Relaxed surfaces of MoTe5O18 (Pc)

Miller indices refer to the conventional cell with roughly a = 21.4 Å, b = 4.9 Å, c = 5.2 Å, beta = 85.5°. A slab's termination, or an adsorbate's site, needn't be the most stable one. Unless it was free, the lattice is the bulk crystal's, which may come from another functional.

A (010) slab (6 Mo, 108 O and 30 Te atoms), relaxed in r2SCAN+rVV10:
144
Lattice="5.2142 0 0 1.6839 21.3526 0 0 0 30.0765" pbc="T T F"
O 1.084 0.339 7.129
O 0.317 3.113 7.066
O 5.485 14.925 7.51
O 2.316 17.214 7.5
O 4.749 7.879 7.628
O 1.715 9.973 7.556
O 0.451 5.42 8.263
O 6.188 12.454 8.297
O 6.62 19.642 8.314
Mo 2.243 21.291 8.658
Te 5.439 3.564 8.779
Te 1.463 17.772 8.949
Te 5.666 7.207 8.991
Te 0.907 10.641 8.985
Te 6.265 14.275 8.964
O 5.318 1.665 9.328
O 3.77 3.97 9.61
O 3.693 20.897 9.558
O 2.196 6.71 9.693
O 4.377 11.107 9.696
O 2.79 13.806 9.688
O 4.948 18.202 9.658
O 1.289 16.024 9.799
O 0.707 8.919 9.882
O 1.258 3.969 10.345
O 2.461 18.368 10.448
O 4.71 6.56 10.504
O 1.876 11.237 10.509
O 5.297 13.697 10.494
O 6.188 20.923 10.496
O 2.79 1.737 10.649
O 3.304 8.895 10.683
O 3.875 16.01 10.66
Te 2.87 3.513 11.284
Te 4.056 17.783 11.347
Mo 4.748 21.318 11.318
Te 3.098 7.115 11.353
Te 3.478 10.667 11.364
Te 3.688 14.24 11.357
O 4.217 19.568 11.905
O 2.934 5.306 11.961
O 3.593 12.455 12.04
O 1.101 0.409 12.201
O 4.502 3.079 12.191
O 1.476 7.596 12.237
O 5.103 10.186 12.236
O 2.06 14.713 12.225
O 5.684 17.291 12.216
O 3.693 0.43 12.88
O 1.877 3.049 12.863
O 4.08 7.594 12.937
O 2.487 10.165 12.937
O 4.678 14.737 12.932
O 3.062 17.284 12.912
O 5.586 5.328 13.116
O 6.193 12.45 13.127
O 1.572 19.57 13.188
Mo 2.072 21.342 13.715
Te 5.481 3.54 13.799
Te 5.712 7.103 13.814
Te 0.863 10.668 13.816
Te 6.303 14.233 13.814
Te 1.44 17.794 13.803
O 0.169 1.757 14.416
O 5.887 8.887 14.493
O 1.273 16.01 14.49
O 3.864 4.037 14.705
O 2.134 6.609 14.689
O 4.44 11.166 14.69
O 2.724 13.734 14.691
O 5.03 18.284 14.697
O 3.449 20.923 14.677
O 1.257 4.037 15.371
O 4.742 6.609 15.388
O 1.833 11.166 15.387
O 5.331 13.734 15.385
O 2.423 18.284 15.38
O 6.056 20.923 15.399
O 3.28 8.887 15.583
O 3.88 16.01 15.586
O 2.776 1.757 15.661
Te 2.874 3.54 16.278
Te 3.105 7.103 16.262
Te 3.47 10.668 16.26
Te 3.696 14.233 16.263
Te 4.047 17.794 16.274
Mo 4.68 21.342 16.362
O 3.585 12.45 16.949
O 4.179 19.57 16.889
O 2.979 5.328 16.96
O 1.473 7.594 17.139
O 5.094 10.165 17.14
O 2.071 14.737 17.145
O 1.086 0.43 17.197
O 4.484 3.049 17.213
O 5.67 17.284 17.165
O 4.083 7.596 17.84
O 2.496 10.186 17.841
O 3.708 0.409 17.875
O 1.895 3.079 17.886
O 4.667 14.713 17.852
O 3.077 17.291 17.86
O 0.986 12.455 18.037
O 5.541 5.306 18.115
O 1.61 19.568 18.171
Te 5.705 7.115 18.724
Te 0.871 10.667 18.713
Te 6.296 14.24 18.719
Te 1.449 17.783 18.729
Te 5.477 3.513 18.792
Mo 2.14 21.318 18.759
O 0.183 1.737 19.428
O 5.911 8.895 19.394
O 1.268 16.01 19.417
O 2.103 6.56 19.573
O 4.483 11.237 19.568
O 2.69 13.697 19.582
O 5.069 18.368 19.628
O 3.581 20.923 19.581
O 3.865 3.969 19.732
O 3.314 8.919 20.195
O 3.896 16.024 20.278
O 4.803 6.71 20.384
O 1.77 11.107 20.38
O 5.397 13.806 20.389
O 2.341 18.202 20.419
O 1.163 3.97 20.466
O 6.3 20.897 20.519
O 2.71 1.665 20.749
Te 3.059 7.207 21.085
Te 3.514 10.641 21.091
Te 3.658 14.275 21.112
Te 4.07 17.772 21.128
Te 2.832 3.564 21.297
Mo 4.85 21.291 21.418
O 3.058 5.42 21.814
O 3.581 12.454 21.78
O 4.013 19.642 21.762
O 2.142 7.879 22.448
O 4.322 9.973 22.521
O 2.878 14.925 22.567
O 4.924 17.214 22.576
O 3.691 0.339 22.948
O 2.924 3.113 23.01

A (111) slab (6 Mo, 108 O and 30 Te atoms), relaxed in r2SCAN+rVV10 with the first 54 atoms held:
144
Lattice="7.1707 0 0 -2.5671 21.4896 0 0 0 25.2687" pbc="T T F"
Te 0.169 9.639 10.664
Te 3.755 9.639 10.664
O 2.161 13.698 10.847
O 0.225 20.822 10.788
O -0.401 7.825 10.865
O 4.524 14.969 11.048
O 1.962 9.097 11.07
O 3.911 1.912 11.181
O 6.579 2.902 11.349
Te 0.368 13.155 11.253
Te 3.954 13.155 11.252
O -1.221 17.221 11.446
O 3.383 11.341 11.454
O -1.424 12.612 11.658
O 1.077 18.491 11.695
O 0.538 5.435 11.773
Te 0.57 16.67 11.839
Te 4.152 16.669 11.843
O 3.195 6.409 11.936
O -0.006 14.857 12.042
O 2.621 20.68 12.04
O 2.36 16.127 12.25
O 0.323 0.487 12.301
O 4.322 8.95 12.361
O -0.192 9.925 12.525
O 1.77 2.756 12.637
O 3.833 18.392 12.568
Mo 1.066 20.161 12.622
Mo 4.563 20.151 12.714
O 4.135 4.018 12.843
O 0.935 12.465 12.949
O -0.954 19.687 12.95
Te -0.022 2.207 13.038
Te 3.556 2.206 13.046
O 3.593 13.441 13.113
O 3.038 0.383 13.217
O 5.554 6.263 13.226
O 5.352 1.656 13.438
O 0.746 7.534 13.432
O 4.723 15.981 13.536
Te 0.176 5.72 13.633
Te 3.762 5.72 13.633
O 0.218 16.965 13.705
O -0.394 3.905 13.836
O 2.168 9.778 13.815
O 1.97 5.178 14.04
O 4.531 11.05 14.02
Te 0.375 9.236 14.221
Te 3.961 9.236 14.221
O 1.447 19.545 14.197
O 4.017 20.419 14.344
O 3.391 7.422 14.422
O -1.219 13.295 14.403
O 5.754 8.693 14.627
O -1.688 14.584 7.038
O 1.447 12.958 7.058
O 0.669 15.515 7.369
O 0.136 2.44 7.631
O -1.276 12.247 7.556
Te 4.08 13.29 7.62
Te -0.062 13.703 7.666
O 2.074 17.613 7.729
O 4.235 19.253 7.863
O 2.913 4.107 8.013
O 3.675 5.242 8.179
Te 3.938 16.838 8.183
O -0.397 7.024 8.273
O -0.692 8.39 8.341
O 3.317 15.011 8.335
Te 0.425 17.115 8.417
O -1.219 21.199 8.415
O 3.553 1.054 8.615
O -0.041 18.957 8.571
O 0.433 9.159 8.705
O -1.3 16.619 8.826
O 3.261 10.236 8.997
Mo 4.362 20.545 9.026
O 5.101 3.193 9.1
O 2.258 20.313 9.053
Mo 0.565 20.775 9.108
O 0.286 4.504 9.223
Te -0.255 2.621 9.399
O 4.352 12.834 9.436
O 6.317 0.797 9.53
O -0.142 13.954 9.542
Te 3.319 2.747 9.56
O 1.764 6.668 9.659
O 4.113 7.856 9.827
O 1.56 2.136 9.939
O 1.078 16.422 10.012
O 3.626 17.288 10.032
Te -0.037 6.147 10.076
Te 3.52 6.073 10.096
O 5.568 10.165 10.27
O 5.338 5.566 10.442
O 0.707 11.481 10.36
O 4.762 19.827 10.541
O 2.946 4.315 10.581
O 1.175 14.573 14.325
O 0.53 1.51 14.789
Te 0.604 12.818 14.776
Te 4.16 12.753 14.815
O 3.118 2.518 14.888
O 0.032 10.967 15.019
O 2.545 16.758 14.961
O 4.923 18.07 15.235
O 2.363 12.189 15.252
Te 0.781 16.163 15.341
O 4.331 5.034 15.375
O -0.191 6.073 15.482
Te 4.361 16.266 15.452
O 3.79 14.408 15.599
O -1.002 15.662 15.766
O -0.631 20.134 15.809
O 0.828 8.592 16.009
O 1.668 21.483 16.02
O 5.498 2.324 16.133
O 3.642 9.488 16.098
O 1.12 3.697 16.29
Te 3.77 1.73 16.446
O 0.555 17.749 16.369
Mo -2.247 19.59 16.403
O 4.673 12.079 16.532
O 2.908 19.215 16.529
Mo 1.184 19.563 16.527
Te 0.182 1.714 16.677
O 0.427 13.621 16.721
O 1.177 14.752 16.886
O 4.339 21.351 16.872
Te 0.528 5.265 17.026
O 2.176 1.262 17.249
O 3.97 16.42 17.234
Te 4.204 5.182 17.269
O 2.284 5.856 17.366
Te 4.548 10.409 17.538
O -0.688 10.568 17.507
O 3.634 3.408 17.589
O 6.169 4.437 17.722
Te 0.005 8.735 17.738
O 5.292 8.472 17.879
O -1.903 18.933 17.891
O -0.034 6.8 18.017
O 0.861 19.874 18.133
O 1.297 9.121 18.89

A (011) slab (6 Mo, 108 O and 30 Te atoms), relaxed in r2SCAN+rVV10 with the first 60 atoms held:
144
Lattice="7.1707 0 0 1.2245 21.3838 0 0 0 25.3614" pbc="T T F"
O 0.222 0.102 10.923
O 2.792 0.988 10.923
O 3.911 3.597 10.881
O 6.579 4.601 10.883
O 0.538 7.169 10.879
O 3.195 8.157 10.879
O 4.322 10.733 10.874
O 6.979 11.721 10.874
O 0.935 14.297 10.87
O 3.593 15.286 10.869
O 4.723 17.861 10.864
O 7.388 18.86 10.867
O 5.188 1.056 12.181
O 0.323 2.377 12.223
O 1.77 4.671 12.177
O 4.135 5.949 12.171
O 5.554 8.227 12.175
O 0.746 9.514 12.166
O 2.168 11.791 12.17
O 4.531 13.079 12.161
O 5.952 15.356 12.166
O 1.145 16.643 12.153
O 2.57 18.93 12.171
O 4.869 20.224 12.206
Te 3.556 4.197 12.672
Te 7.149 4.196 12.663
Te 3.762 7.759 12.666
Te 7.347 7.759 12.666
Te 3.961 11.324 12.661
Te 7.546 11.324 12.661
Te 4.16 14.888 12.657
Te 7.745 14.888 12.656
Te 4.361 18.451 12.65
Te 7.943 18.452 12.654
Mo 3.633 0.641 12.841
Mo 7.13 0.646 12.934
O 3.038 2.427 13.144
O 5.352 3.719 13.15
O 2.367 14.42 13.147
O 6.151 17.984 13.146
O 7.625 20.271 13.083
O 1.613 0.228 13.244
O 6.777 6.003 13.168
O 1.97 7.292 13.157
O 3.391 9.568 13.161
O 5.754 10.856 13.152
O 7.175 13.133 13.157
O 3.786 16.698 13.152
O 0.943 10.926 14.449
O 3.6 11.915 14.448
O 4.727 14.49 14.444
O 7.385 15.48 14.443
O 1.344 18.054 14.438
O 4.009 19.053 14.442
O 4.014 0.296 14.497
O 6.584 1.181 14.497
O 0.532 3.79 14.456
O 3.199 4.795 14.457
O 4.33 7.362 14.453
O 6.986 8.35 14.453
O 3.908 7.075 7.338
O 7.555 10.531 7.317
O 4.257 14.062 7.336
O 1.736 17.833 7.348
O 2.655 4.317 7.361
O 2.88 18.586 7.363
O 7.75 12.96 8.402
O 1.371 0.822 8.515
O 5.151 4.438 8.516
O 7.444 5.809 8.463
O 1.612 8.084 8.541
O 3.952 9.435 8.469
O 4.385 16.464 8.493
O 5.937 18.692 8.474
O 8.147 20.126 8.504
O 3.636 2.138 8.589
O 5.376 11.705 8.588
O 2.037 15.203 8.56
Te 3.271 4.087 9.026
Te 3.485 7.543 9.007
Te 7.23 11.108 8.97
Te 3.91 14.649 8.98
O 6.348 2.184 9.148
Te 6.917 4.06 9.135
Te 4.078 18.226 9.087
Te 7.774 18.295 9.057
Te 7.078 7.603 9.196
Te 3.674 11.147 9.21
Te 7.519 14.65 9.177
O 7.044 16.496 9.204
O 3.883 20.124 9.249
Mo 7.004 0.415 9.288
Mo 3.272 0.542 9.347
O 4.981 0.084 9.449
O 5.322 7.101 9.645
O 6.588 9.383 9.646
O 1.882 10.721 9.612
O 3.2 12.938 9.639
O 1.489 3.461 9.669
O 2.93 5.84 9.736
O 5.739 14.307 9.658
O 2.329 17.889 9.839
O 5.645 4.885 15.711
O 2.117 8.29 15.66
O 4.661 9.677 15.697
O 6.013 11.854 15.707
O 1.324 13.208 15.664
O 2.642 15.439 15.675
O 4.074 2.516 15.775
O 5.14 16.843 15.764
O 6.388 19.169 15.818
O 1.568 20.414 15.827
O 1.798 1.226 15.993
Te 4.214 11.471 16.123
Te 8.012 14.979 16.129
Te 4.63 18.66 16.136
Te 7.343 4.244 16.212
Te 7.514 7.952 16.171
Te 3.818 4.345 16.323
Te 3.944 7.95 16.343
Te 4.444 15.07 16.341
Te 1.088 18.596 16.303
O 0.809 6.099 16.356
Te 0.66 11.502 16.362
Mo 0.245 0.703 16.702
Mo 3.723 0.889 16.706
O 3.437 6.168 16.715
O 2.51 10.9 16.727
O 6.265 14.428 16.658
O 1.926 3.904 16.818
O 5.817 7.449 16.801
O 5.456 0.453 16.889
O 6.779 2.649 16.947
O 7.308 9.656 16.925
O 3.93 13.174 16.868
O 3.007 18.131 16.868
O 4.345 20.389 16.852
O 7.844 16.609 16.987
O 4.384 4.051 18.013
O 3.58 8.558 17.985
O 7.514 12.102 18.008
O 4.09 15.562 18.022
O 3.327 1.42 18.227
O 0.639 0.284 18.265

A (100) slab (4 Mo, 72 O and 20 Te atoms), relaxed in r2SCAN+rVV10 with the first 60 atoms held:
96
Lattice="5.2142 0 0 0 9.8451 0 0 0 35.9326" pbc="T T F"
O 5.058 0.338 12.137
O 2.45 4.585 12.137
O 5.058 5.26 12.137
O 2.45 9.507 12.137
Te 3.435 1.231 12.63
Te 0.828 3.692 12.63
Te 3.435 6.153 12.63
Te 0.828 8.615 12.63
O 1.812 2.123 13.123
O 4.419 2.799 13.123
O 1.812 7.046 13.123
O 4.419 7.722 13.123
O 3.572 0.545 14.41
O 0.964 4.378 14.41
O 3.572 5.467 14.41
O 0.964 9.3 14.41
O 0.117 2.124 15.695
O 2.724 2.799 15.695
O 0.117 7.046 15.695
O 2.724 7.722 15.695
Te 3.709 1.231 16.19
Te 1.101 3.692 16.19
Te 3.709 6.153 16.19
Te 1.101 8.614 16.19
O 2.086 0.338 16.684
O 4.693 4.585 16.684
O 2.086 5.26 16.684
O 4.693 9.508 16.684
O 3.844 1.918 17.969
O 1.237 3.004 17.969
O 3.844 6.841 17.969
O 1.237 7.927 17.969
O 0.393 0.34 19.255
O 3 4.582 19.255
O 0.393 5.263 19.255
O 3 9.505 19.255
Te 3.983 1.228 19.748
Te 1.376 3.694 19.748
Te 3.983 6.151 19.748
Te 1.376 8.617 19.748
O 2.37 2.129 20.252
O 4.977 2.794 20.252
O 2.37 7.051 20.252
O 4.977 7.716 20.252
O 4.113 0.627 21.541
O 1.506 4.296 21.541
O 4.113 5.549 21.541
O 1.506 9.218 21.541
O 0.792 2.094 22.871
O 3.399 2.829 22.871
O 0.792 7.016 22.871
O 3.399 7.751 22.871
Mo 4.607 1.167 23.306
Mo 2 3.756 23.306
Mo 4.607 6.089 23.306
Mo 2 8.679 23.306
O 2.694 0.364 23.756
O 0.087 4.558 23.756
O 2.694 5.287 23.756
O 0.087 9.481 23.756
O 2.996 5.408 7.319
O 0.389 9.36 7.319
O 4.706 2.175 8.427
O 2.099 2.748 8.427
O 4.815 7.008 8.582
O 2.207 7.759 8.582
Te 3.152 6.14 8.964
Te 0.545 8.628 8.964
Te 3.142 1.255 9.171
Te 0.535 3.668 9.171
O 1.522 0.403 9.609
O 4.129 4.519 9.609
O 1.497 5.225 9.614
O 4.104 9.542 9.614
O 3.275 6.778 10.823
O 0.667 7.989 10.823
O 3.327 2.014 10.871
O 0.72 2.908 10.871
O 4.428 6.913 25.044
O 1.821 7.855 25.044
O 4.472 1.773 25.095
O 1.865 3.149 25.095
O 1.006 0.289 26.302
O 3.613 4.634 26.302
O 0.98 5.32 26.33
O 3.587 9.447 26.33
Te 4.578 6.193 26.748
Te 1.971 8.575 26.748
Te 4.583 1.217 26.982
Te 1.976 3.706 26.982
O 2.916 2.079 27.343
O 0.309 2.844 27.343
O 3.022 7.094 27.518
O 0.415 7.674 27.518
O 4.757 0.487 28.622
O 2.15 4.436 28.622

A (010) slab (10 Mo, 180 O and 50 Te atoms), relaxed in r2SCAN+rVV10 with the first 96 atoms held:
240
Lattice="5.2142 0 0 1.6839 21.3526 0 0 0 39.9216" pbc="T T F"
O 1.263 4.063 15.378
O 4.784 6.627 15.376
O 1.812 11.173 15.376
O 5.331 13.745 15.376
O 2.37 18.302 15.371
O 6.006 20.921 15.406
O 2.764 1.77 15.635
O 3.298 8.9 15.584
O 3.844 16.019 15.581
Mo 2.923 0.003 16.333
Te 2.883 3.563 16.263
Te 3.161 7.12 16.269
Te 3.435 10.68 16.269
Te 3.709 14.24 16.269
Te 3.983 17.798 16.271
O 4.113 19.591 16.873
O 3.026 5.34 16.956
O 3.572 12.46 16.955
O 1.01 0.453 17.135
O 4.499 3.06 17.168
O 1.538 7.614 17.162
O 5.058 10.186 17.162
O 2.086 14.733 17.162
O 5.607 17.305 17.159
O 1.892 3.06 17.831
O 4.145 7.614 17.837
O 2.45 10.186 17.837
O 4.693 14.733 17.837
O 3 17.305 17.84
O 3.617 0.453 17.864
O 5.633 5.34 18.043
O 6.179 12.46 18.044
O 6.72 19.591 18.126
Mo 0.316 0.003 18.666
Te 5.49 3.563 18.736
Te 5.768 7.12 18.73
Te 6.042 10.68 18.73
Te 6.316 14.24 18.73
Te 6.59 17.798 18.728
O 0.157 1.77 19.364
O 5.905 8.9 19.416
O 6.451 16.019 19.418
O 3.87 4.063 19.621
O 2.177 6.627 19.623
O 4.419 11.173 19.623
O 2.724 13.745 19.623
O 4.977 18.302 19.628
O 3.399 20.921 19.593
O 1.263 4.063 20.3
O 4.784 6.627 20.299
O 1.812 11.173 20.299
O 5.331 13.745 20.298
O 2.37 18.302 20.293
O 6.006 20.921 20.328
O 3.298 8.9 20.506
O 3.844 16.019 20.504
O 2.764 1.77 20.558
Te 2.883 3.563 21.185
Te 3.161 7.12 21.192
Te 3.435 10.68 21.191
Te 3.709 14.24 21.191
Te 3.983 17.798 21.194
Mo 2.923 0.003 21.256
O 4.113 19.591 21.795
O 3.026 5.34 21.879
O 3.572 12.46 21.877
O 1.01 0.453 22.058
O 4.499 3.06 22.091
O 1.538 7.614 22.084
O 5.058 10.186 22.084
O 2.086 14.733 22.085
O 5.607 17.305 22.082
O 3.617 0.453 22.786
O 1.892 3.06 22.754
O 4.145 7.614 22.76
O 2.45 10.186 22.76
O 4.693 14.733 22.76
O 3 17.305 22.762
O 5.633 5.34 22.966
O 6.179 12.46 22.967
O 6.72 19.591 23.049
Mo 0.316 0.003 23.589
Te 5.49 3.563 23.659
Te 5.768 7.12 23.653
Te 6.042 10.68 23.653
Te 6.316 14.24 23.653
Te 6.59 17.798 23.65
O 0.157 1.77 24.287
O 5.905 8.9 24.338
O 6.451 16.019 24.34
O 3.87 4.063 24.544
O 2.177 6.627 24.545
O 4.419 11.173 24.545
O 2.724 13.745 24.546
O 3.399 20.921 24.516
O 4.977 18.302 24.551
O 1.065 0.347 7.126
O 0.365 3.122 7.073
O 1.707 9.994 7.548
O 5.481 14.941 7.5
O 2.278 17.246 7.491
O 4.772 7.889 7.619
O 0.461 5.433 8.261
O 6.177 12.471 8.29
O 6.583 19.667 8.317
Mo 2.221 21.307 8.656
Te 5.45 3.58 8.781
Te 1.425 17.791 8.944
Te 5.686 7.222 8.986
Te 0.897 10.658 8.979
Te 6.255 14.291 8.957
O 5.301 1.679 9.327
O 3.776 3.982 9.607
O 3.67 20.912 9.559
O 2.214 6.723 9.689
O 4.368 11.121 9.692
O 2.779 13.825 9.683
O 4.911 18.219 9.655
O 1.266 16.043 9.794
O 0.713 8.934 9.877
O 1.265 3.985 10.348
O 2.425 18.389 10.442
O 4.73 6.572 10.496
O 1.867 11.255 10.5
O 5.286 13.714 10.487
O 6.164 20.935 10.503
O 2.778 1.753 10.647
O 3.31 8.909 10.677
O 3.85 16.026 10.656
Te 2.879 3.528 11.285
Te 3.123 7.129 11.349
Te 4.014 17.799 11.345
Mo 4.719 21.331 11.313
Te 3.465 10.682 11.359
Te 3.681 14.256 11.354
O 4.182 19.586 11.901
O 2.952 5.32 11.958
O 3.584 12.47 12.034
O 1.066 0.427 12.197
O 4.512 3.092 12.186
O 1.502 7.611 12.23
O 5.09 10.201 12.231
O 2.052 14.728 12.221
O 5.644 17.308 12.21
O 3.656 0.449 12.883
O 1.885 3.059 12.865
O 4.111 7.604 12.93
O 2.471 10.184 12.928
O 4.673 14.749 12.926
O 3.017 17.306 12.905
O 5.613 5.343 13.109
O 6.181 12.464 13.122
O 6.739 19.588 13.185
Mo 0.34 0.008 13.702
Te 5.49 3.56 13.798
Te 5.75 7.118 13.809
Te 6.056 10.683 13.811
Te 6.302 14.245 13.811
Te 6.603 17.809 13.8
O 0.153 1.775 14.414
O 5.898 8.901 14.488
O 6.459 16.024 14.486
O 3.866 4.061 14.684
O 2.169 6.63 14.696
O 4.424 11.174 14.698
O 2.719 13.748 14.696
O 4.977 18.294 14.694
O 3.403 20.933 14.666
O 1.259 4.061 25.237
O 4.776 6.63 25.226
O 1.817 11.174 25.223
O 5.326 13.748 25.226
O 2.37 18.294 25.228
O 6.01 20.933 25.255
O 3.291 8.901 25.434
O 3.852 16.024 25.436
O 2.761 1.775 25.508
Te 2.883 3.56 26.124
Te 3.143 7.118 26.113
Te 3.449 10.683 26.11
Te 3.695 14.245 26.111
Te 3.996 17.809 26.122
Mo 2.947 0.008 26.22
O 4.132 19.588 26.737
O 3.006 5.343 26.813
O 3.574 12.464 26.8
O 1.049 0.449 27.039
O 1.503 7.604 26.992
O 5.079 10.184 26.993
O 2.066 14.749 26.996
O 5.624 17.306 27.016
O 4.492 3.059 27.057
O 3.673 0.427 27.725
O 1.905 3.092 27.736
O 4.109 7.611 27.691
O 2.482 10.201 27.691
O 4.66 14.728 27.7
O 3.036 17.308 27.711
O 6.191 12.47 27.888
O 5.559 5.32 27.964
O 1.574 19.586 28.02
Te 5.486 3.528 28.637
Te 5.731 7.129 28.572
Te 0.858 10.682 28.562
Te 6.288 14.256 28.567
Te 1.407 17.799 28.577
Mo 2.112 21.331 28.608
O 0.703 8.909 29.245
O 0.171 1.753 29.274
O 6.457 16.026 29.266
O 2.123 6.572 29.425
O 4.474 11.255 29.422
O 2.679 13.714 29.435
O 3.557 20.935 29.419
O 5.032 18.389 29.48
O 3.872 3.985 29.574
O 3.32 8.934 30.044
O 3.873 16.043 30.128
O 4.821 6.723 30.233
O 1.761 11.121 30.23
O 5.386 13.825 30.239
O 1.169 3.982 30.315
O 2.304 18.219 30.267
O 6.277 20.912 30.362
O 2.693 1.679 30.595
Te 3.079 7.222 30.936
Te 3.504 10.658 30.943
Te 3.648 14.291 30.964
Te 4.032 17.791 30.977
Te 2.843 3.58 31.141
Mo 4.828 21.307 31.266
O 3.57 12.471 31.632
O 3.976 19.667 31.605
O 3.068 5.433 31.661
O 2.165 7.889 32.303
O 4.314 9.994 32.374
O 2.873 14.941 32.421
O 4.885 17.246 32.43
O 3.672 0.347 32.795
O 2.972 3.122 32.849
